Relaxed structures: R-3c InF3(10-14) on Ia-3 Dy2O3(110)

2 cells of InF3(10-14) on 1 of Dy2O3(110), with [3-2-1-1] along [1-1-1]; the film is strained by +4.0% and −2.6% in the plane and −1.4% along its normal. The learned potential PET-MAD placed the film on the substrate, for up to three pairs of terminations. DFT then relaxed up to 6 Å on each side of the interface, with the rest of the substrate held and the rest of the film rigid, and the same atoms of each slab alone.

The interface (40 Dy, 84 F, 28 In and 60 O atoms), relaxed in r2SCAN+rVV10:
212
Lattice="9.1537 0 0 -3.0512 8.6302 0 0 0 50.4" pbc="T T F"
O 5.145 0.819 6.658
Dy 1.732 5.115 6.701
O 3.921 5.131 6.74
O 5.414 7.994 6.668
Dy 4.372 2.923 6.903
O -0.434 5.513 6.866
Dy -1.75 7.255 6.919
O 2.042 3.065 6.99
Dy 7.298 1.181 7.079
O 6.482 3.267 7.054
Dy 4.388 6.594 8.283
O -0.758 8.537 8.288
O 2.034 6.392 8.414
Dy -1.495 4.277 8.538
O -0.49 2.267 8.572
Dy 1.499 8.612 8.604
O 6.594 6.322 8.691
O 6.784 0.093 8.939
Dy 1.683 2.012 8.89
O 4.015 2.174 8.929
O 4.064 5.603 10.33
Dy -1.329 7.393 10.305
O 6.587 3.245 10.353
O -0.474 5.253 10.436
Dy 7.806 1.363 10.516
Dy 1.725 5.671 10.532
O 2.048 3.466 10.601
O 0.847 0.788 10.692
O 0.833 7.826 10.675
Dy 4.392 3.39 10.754
Dy 7.432 4.454 12.146
O 3.904 8.624 12.067
O -2.324 6.708 12.155
O 3.779 1.839 12.298
Dy 1.526 2.158 12.386
Dy 4.577 6.473 12.386
O -0.727 2.476 12.475
O 2.324 6.237 12.618
Dy 1.722 8.491 12.627
O 5.25 4.321 12.706
Dy 7.825 0.94 14.014
O 2.199 3.51 14.09
O -0.852 5.114 14.1
O 0.997 0.856 14.178
Dy 4.38 2.958 14.255
Dy -1.722 7.273 14.255
O 0.475 7.698 14.332
O 5.628 1.086 14.42
O 5.106 7.374 14.41
Dy 1.329 5.533 14.496
O 5.375 4.233 15.804
O 8.157 2.112 15.892
Dy 1.329 2.297 15.883
O 2.577 6.612 16.035
Dy 4.577 0 16.123
Dy -1.526 4.315 16.123
O 3.526 2.018 16.212
O 0.727 4.397 16.443
Dy 4.774 6.334 16.364
O -2.054 6.518 16.355
O 0.997 1.256 17.837
Dy 4.774 3.097 17.751
O 0.475 7.545 17.827
O 5.628 0.932 17.915
Dy 7.825 1.357 17.992
Dy 1.722 5.672 17.992
O 6.955 3.516 18.147
O 5.106 7.774 18.069
O 3.904 5.12 18.157
Dy -1.722 7.691 18.233
Dy 4.366 0.141 19.64
O 3.803 2.413 19.64
O 0.881 4.322 19.553
Dy 1.539 2.169 19.83
O 6.816 6.163 19.768
Dy 4.565 6.461 19.878
O 2.317 6.795 19.98
O 8.439 1.919 20.068
Dy -1.313 4.188 20.067
O 2.199 0.012 20.186
O 5.127 0.833 21.643
Dy 1.734 5.249 21.554
O 5.218 7.789 21.602
Dy 4.376 3.008 21.748
O 4.017 5.195 21.701
Dy -1.737 7.267 21.731
O 2.026 2.987 21.834
O 6.626 3.393 21.759
O -0.457 5.43 21.826
Dy 7.351 1.206 21.902
O 2.031 6.55 23.428
Dy 4.418 6.657 23.436
O -0.892 8.533 23.417
Dy -1.313 4.309 23.522
O -0.641 2.118 23.566
O 6.618 6.221 23.581
Dy 4.556 0.117 23.727
O 6.73 0.108 23.75
Dy 1.611 2.003 23.777
O 3.828 2.297 23.831
F 1.036 4.14 24.068
F 6.175 3.541 24.609
F 3.632 4.959 25.038
In -1.712 7.414 25.224
F -0.552 5.546 25.281
In 1.549 5.776 25.332
F 5.289 7.674 25.301
In 7.671 1.091 25.355
F 0.518 7.749 25.489
F 0.717 0.93 25.557
In 4.486 3.106 25.643
F 5.466 1.223 25.682
F 2.79 7.125 26.271
F 2.757 2.213 26.4
F 8.107 2.928 26.359
F 6.394 5.864 26.368
F 1.27 4.529 27.007
F -1.175 8.003 27.257
F 7.409 0.397 27.352
F 5.257 3.667 27.435
F 4.643 0.693 28.107
In 2.641 1.077 28.197
In -0.198 3.475 28.2
In 2.942 7.768 28.233
F 0.688 1.657 28.305
In 5.929 5.507 28.292
F 3.921 5.951 28.301
F -1.177 5.243 28.41
F 7.38 2.522 29.246
F 3.159 2.871 29.231
F 1.356 6.726 29.171
F 6.189 7.341 29.244
F 2.553 0.237 30.062
F 0.59 3.963 30.071
F 5.604 4.552 30.062
F 3.641 8.278 30.071
F -0.058 1.074 31.026
In 7.073 1.456 31.03
F 5.052 1.837 31.041
In 4.021 3.612 31.033
F 2.993 5.389 31.026
In 0.97 5.771 31.03
F -1.051 6.152 31.041
In -2.082 7.927 31.033
F 2.432 2.67 31.995
F 7.455 3.262 31.993
F 5.483 6.986 31.995
F 1.352 7.577 31.993
F 6.758 0.5 32.858
F 4.794 4.227 32.867
F 0.655 4.815 32.858
F -1.308 8.542 32.867
F 4.146 1.338 33.822
In 2.123 1.72 33.827
F 0.102 2.101 33.838
In -0.928 3.876 33.829
F -1.957 5.653 33.822
In 5.174 6.035 33.827
F 3.154 6.416 33.838
In 2.123 8.191 33.829
F 6.637 2.934 34.791
F 2.505 3.525 34.789
F 0.534 7.249 34.791
F 5.557 7.84 34.789
F 5.947 0.175 35.663
F 1.808 0.763 35.655
F -0.155 4.49 35.663
F 4.86 5.079 35.655
F 8.35 1.601 36.619
In 6.327 1.983 36.623
F 4.307 2.364 36.634
In 3.276 4.139 36.625
F 2.248 5.916 36.619
In 0.225 6.298 36.623
F -1.796 6.679 36.634
In -2.826 8.454 36.625
F 1.687 3.197 37.588
F 6.71 3.789 37.585
F 4.739 7.512 37.588
F 0.607 8.104 37.585
F 1.01 0.405 38.467
F 6.05 1.055 38.469
F 4.062 4.72 38.467
F -0.053 5.37 38.469
In 4.488 0.077 39.404
F 3.436 1.857 39.37
In 1.411 2.201 39.405
F -0.617 2.596 39.377
In 7.54 4.393 39.404
F 6.487 6.172 39.37
In 4.462 6.516 39.405
F 2.434 6.911 39.377
F 5.901 3.565 40.363
F 1.655 4.028 40.352
F -0.201 7.88 40.363
F 4.706 8.343 40.352
F 5.243 0.719 41.269
F 1.058 1.278 41.275
F -0.86 5.034 41.269
F 4.109 5.594 41.275
F 7.649 2.177 42.016
F 3.54 2.838 42.009
F 1.547 6.492 42.016
F 6.591 7.153 42.009
In 8.614 0.318 42.153
In 5.613 2.542 42.153
In 2.511 4.633 42.153
In -0.489 6.857 42.153
F 1.313 4.267 43.635
F 4.364 8.582 43.635
F 5.549 3.769 43.652
F -0.554 8.085 43.652

The strained slab of R-3c InF3(10-14) alone (84 F and 28 In atoms), relaxed in r2SCAN+rVV10:
112
Lattice="9.1537 0 0 -3.0512 8.6302 0 0 0 33.6" pbc="T T F"
F 5.546 3.847 6.909
F 0.949 4.351 6.899
F 0.11 7.338 7.547
F 5.62 7.981 7.481
F 6.003 1.452 8.286
In 4.654 3.223 8.5
F 3.236 4.746 8.526
In 1.183 5.474 8.462
In -1.64 7.443 8.574
In 7.924 0.872 8.655
F 0.856 0.839 8.865
F -0.901 5.516 8.932
F 3.311 2.003 9.445
F 8.113 2.729 9.499
F 2.014 7.067 9.499
F 5.94 6.596 9.634
F 5.559 3.783 10.267
F 1.182 4.334 10.258
F -0.631 7.981 10.36
F 4.313 8.587 10.39
In 2.788 1.15 11.32
In -0.281 3.379 11.345
F 4.812 0.762 11.379
F 0.789 1.611 11.412
In 5.824 5.513 11.393
F 3.788 5.823 11.41
In 2.758 7.596 11.372
F -1.326 5.136 11.544
F 7.323 2.361 12.307
F 3.196 2.948 12.294
F 1.171 6.66 12.309
F 6.166 7.329 12.336
F 2.498 0.187 13.172
F 0.534 3.914 13.18
F 5.549 4.502 13.172
F 3.586 8.229 13.18
F -0.114 1.025 14.136
In 7.017 1.407 14.14
In 3.966 3.563 14.143
F 2.937 5.34 14.136
In 0.915 5.722 14.14
In -2.137 7.878 14.143
F 4.996 1.788 14.151
F -1.106 6.103 14.151
F 2.377 2.621 15.105
F 7.399 3.213 15.102
F 5.428 6.936 15.105
F 1.297 7.528 15.102
F 6.702 0.451 15.968
F 4.739 4.177 15.976
F 0.6 4.766 15.968
F -1.364 8.492 15.976
F 4.09 1.288 16.932
In 2.068 1.67 16.936
F 0.047 2.051 16.947
In -0.984 3.826 16.939
F 7.142 5.603 16.932
In 5.119 5.985 16.936
F 3.098 6.366 16.947
In 2.067 8.141 16.939
F 6.581 2.884 17.901
F 2.45 3.476 17.898
F 0.479 7.199 17.901
F 5.501 7.791 17.898
F 5.892 0.126 18.773
F 1.753 0.714 18.764
F -0.211 4.441 18.773
F 4.804 5.029 18.764
F 8.295 1.552 19.728
In 6.272 1.933 19.732
F 4.251 2.315 19.743
In 3.221 4.09 19.735
F 2.192 5.867 19.728
In 0.17 6.249 19.732
F -1.851 6.63 19.743
In -2.882 8.405 19.735
F 1.632 3.148 20.697
F 6.654 3.739 20.694
F 4.683 7.463 20.697
F 0.552 8.055 20.694
F 0.955 0.355 21.577
F 5.994 1.006 21.578
F 4.006 4.67 21.577
F -0.108 5.321 21.578
In 4.433 0.028 22.513
F 3.381 1.808 22.479
In 1.355 2.152 22.515
F -0.673 2.547 22.487
In 7.484 4.343 22.513
F 6.432 6.123 22.479
In 4.406 6.467 22.515
F 2.379 6.862 22.487
F 5.846 3.516 23.472
F 1.6 3.978 23.462
F -0.257 7.831 23.472
F 4.651 8.293 23.462
F 5.188 0.669 24.379
F 1.003 1.229 24.384
F -0.915 4.985 24.379
F 4.054 5.544 24.384
F 7.594 2.128 25.125
F 3.485 2.789 25.118
F 1.492 6.443 25.125
F 6.536 7.104 25.118
In 8.558 0.268 25.263
In 5.558 2.493 25.262
In 2.456 4.583 25.263
In -0.545 6.808 25.262
F 1.257 4.218 26.744
F 4.308 8.533 26.744
F 5.493 3.72 26.762
F -0.609 8.035 26.762

The interface (40 Dy, 84 F, 28 In and 60 O atoms), relaxed in r2SCAN+rVV10:
212
Lattice="9.1537 0 0 -3.0512 8.6302 0 0 0 50.4" pbc="T T F"
O 0.855 4.252 6.591
O 3.824 2.335 6.652
Dy 4.31 0.214 6.777
O 6.643 5.915 6.809
O 2.444 6.97 6.849
Dy 1.538 2.22 6.958
Dy 4.603 6.518 6.987
Dy -1.241 4.162 7.135
O 2.265 0.017 7.2
O -0.663 1.954 7.161
Dy 1.72 5.336 8.302
O 5.244 7.819 8.54
O 5.243 0.812 8.601
O 4.033 5.219 8.579
Dy -1.712 7.254 8.616
Dy 4.401 2.991 8.692
O 6.592 3.377 8.837
O -0.466 5.39 8.837
Dy 7.465 1.255 8.942
O 2.08 3.1 8.877
O 2.052 6.427 10.328
O -0.734 8.53 10.252
Dy 4.372 6.618 10.372
O -0.462 2.306 10.517
Dy 4.572 0 10.604
Dy -1.512 4.323 10.592
O 6.577 6.33 10.655
Dy 1.731 2.022 10.82
O 4.048 2.21 10.82
O 6.841 0.073 10.915
Dy -1.329 7.412 12.217
O 6.577 3.229 12.292
O 4.048 5.572 12.303
O -0.475 5.248 12.381
Dy 7.825 1.357 12.457
O 2.054 3.459 12.534
Dy 1.722 5.672 12.457
O 0.852 0.805 12.623
O 0.852 7.831 12.612
Dy 4.38 3.375 12.698
O 3.904 8.624 14.006
Dy 7.432 4.454 14.085
O -2.324 6.708 14.095
O 3.779 1.839 14.238
Dy 1.526 2.158 14.326
Dy 4.577 6.473 14.326
O -0.727 2.476 14.415
O 5.25 4.321 14.646
O 2.324 6.237 14.557
Dy 1.722 8.491 14.567
Dy 7.825 0.94 15.954
O 2.199 3.51 16.029
O -0.852 5.114 16.04
O 0.997 0.856 16.118
Dy 4.38 2.958 16.194
Dy -1.722 7.273 16.194
O 5.106 7.374 16.349
O 0.475 7.698 16.271
O 5.628 1.086 16.36
Dy 1.329 5.533 16.435
O 5.375 4.233 17.743
O 8.157 2.112 17.832
Dy 1.329 2.297 17.822
O 2.577 6.612 17.975
Dy 4.577 0 18.063
Dy -1.526 4.315 18.063
O 3.526 2.018 18.151
Dy 4.774 6.334 18.304
O -2.054 6.518 18.294
O 0.727 4.397 18.383
Dy 4.748 3.09 19.713
O 0.998 1.271 19.812
O 0.494 7.555 19.755
O 5.621 0.939 19.871
Dy 7.816 1.364 19.938
Dy 1.71 5.671 19.925
O 5.108 7.787 19.984
O 6.933 3.547 20.078
O 3.888 5.121 20.08
Dy -1.699 7.704 20.147
O 0.837 4.273 21.529
Dy 4.446 0.149 21.621
O 3.815 2.392 21.648
O 6.81 6.227 21.751
Dy 4.519 6.502 21.761
O 2.274 6.759 21.845
Dy 1.496 2.065 21.914
O 8.314 1.914 22.026
Dy -1.355 4.192 22.002
O -0.753 8.572 22.055
Dy 1.638 5.183 23.402
O 3.956 5.159 23.448
Dy -1.772 7.42 23.619
O 5.111 7.716 23.58
O 5.33 0.86 23.708
Dy 4.439 3.029 23.749
O 6.666 3.373 23.688
F 0.731 1.01 23.844
O 2.164 3.074 23.834
O -0.567 5.506 23.907
Dy 7.605 1.257 24.099
F 2.302 6.864 24.617
In 4.391 6.415 25.135
F -0.408 8.585 25.071
F -0.239 2.955 25.153
In 7.36 4.461 25.369
In 4.718 0.052 25.588
In 1.654 2.087 25.614
F 5.171 4.416 25.619
F 6.538 6.498 25.552
F 3.83 2.062 25.7
F 3.789 8.463 25.804
F 0.128 0.42 26.13
F 6.794 2.468 26.3
F 2.363 4.048 26.347
F 1.039 6.938 26.591
F 3.815 6.152 27.141
F -1.092 5.086 27.204
F 4.854 0.792 27.533
F 1.203 2.006 27.628
F -0.912 8.124 28.039
In 0.234 0.191 28.241
F 5.215 3.942 28.233
In 3.214 4.443 28.241
In 6.223 2.161 28.299
In 0.158 6.397 28.32
F 7.396 0.471 28.384
F 1.225 4.686 28.621
F 5.929 6.985 29.224
F 3.022 2.648 29.332
F 7.797 3.154 29.254
F 1.703 7.397 29.328
F 0.471 1.019 30.122
F 5.457 1.628 30.113
F 3.522 5.334 30.122
F -0.646 5.944 30.113
F 3.082 0.202 31.092
In 2.049 1.98 31.081
F 1.014 3.76 31.077
In -1.004 4.137 31.084
F 6.133 4.517 31.092
In 5.1 6.296 31.081
F 4.066 8.075 31.077
In 2.047 8.452 31.084
F 7.791 2.325 32.046
F 3.624 2.943 32.044
F 1.689 6.641 32.046
F -2.479 7.258 32.044
F 5.42 0.756 32.918
F 1.252 1.365 32.909
F -0.682 5.071 32.918
F 4.303 5.68 32.909
In 6.998 1.717 33.877
F 5.964 3.497 33.873
In 3.945 3.874 33.88
F 1.928 4.254 33.889
In 0.896 6.032 33.877
F -0.139 7.812 33.873
In -2.157 8.189 33.88
F 4.98 8.569 33.889
F 3.587 2.062 34.842
F -0.58 2.679 34.84
F 6.638 6.377 34.842
F 2.471 6.995 34.84
F 1.216 0.492 35.714
F 6.202 1.102 35.705
F 4.267 4.808 35.714
F 0.099 5.417 35.705
In 2.794 1.454 36.674
F 1.759 3.233 36.67
In -0.259 3.611 36.676
F 6.878 3.991 36.685
In 5.845 5.769 36.674
F 4.811 7.549 36.67
In 2.792 7.926 36.676
F 0.775 8.306 36.685
F -0.617 1.799 37.639
F 4.369 2.416 37.636
F 2.434 6.114 37.639
F -1.734 6.731 37.636
F 6.129 0.23 38.518
F 2.012 0.882 38.52
F 0.027 4.545 38.518
F 5.063 5.198 38.52
F 6.69 3.001 39.421
F 2.635 3.741 39.428
F 0.588 7.316 39.421
F 5.687 8.056 39.428
In 7.689 1.206 39.456
In 4.661 3.4 39.455
In 1.587 5.521 39.456
In -1.441 7.715 39.455
F 4.428 1.579 40.414
F 0.177 2.045 40.403
F -1.675 5.894 40.414
F 3.228 6.36 40.403
F 1.963 0.01 41.32
F 6.937 0.566 41.326
F 5.015 4.325 41.32
F 0.835 4.881 41.326
F 2.536 2.765 42.067
F 7.58 3.426 42.06
F 5.587 7.08 42.067
F 1.478 7.741 42.06
In 3.559 0.967 42.204
In 0.462 3.054 42.204
In 6.61 5.282 42.204
In 3.513 7.369 42.204
F 4.738 1.315 43.703
F 0.517 1.802 43.686
F -1.365 5.63 43.703
F 3.568 6.117 43.686
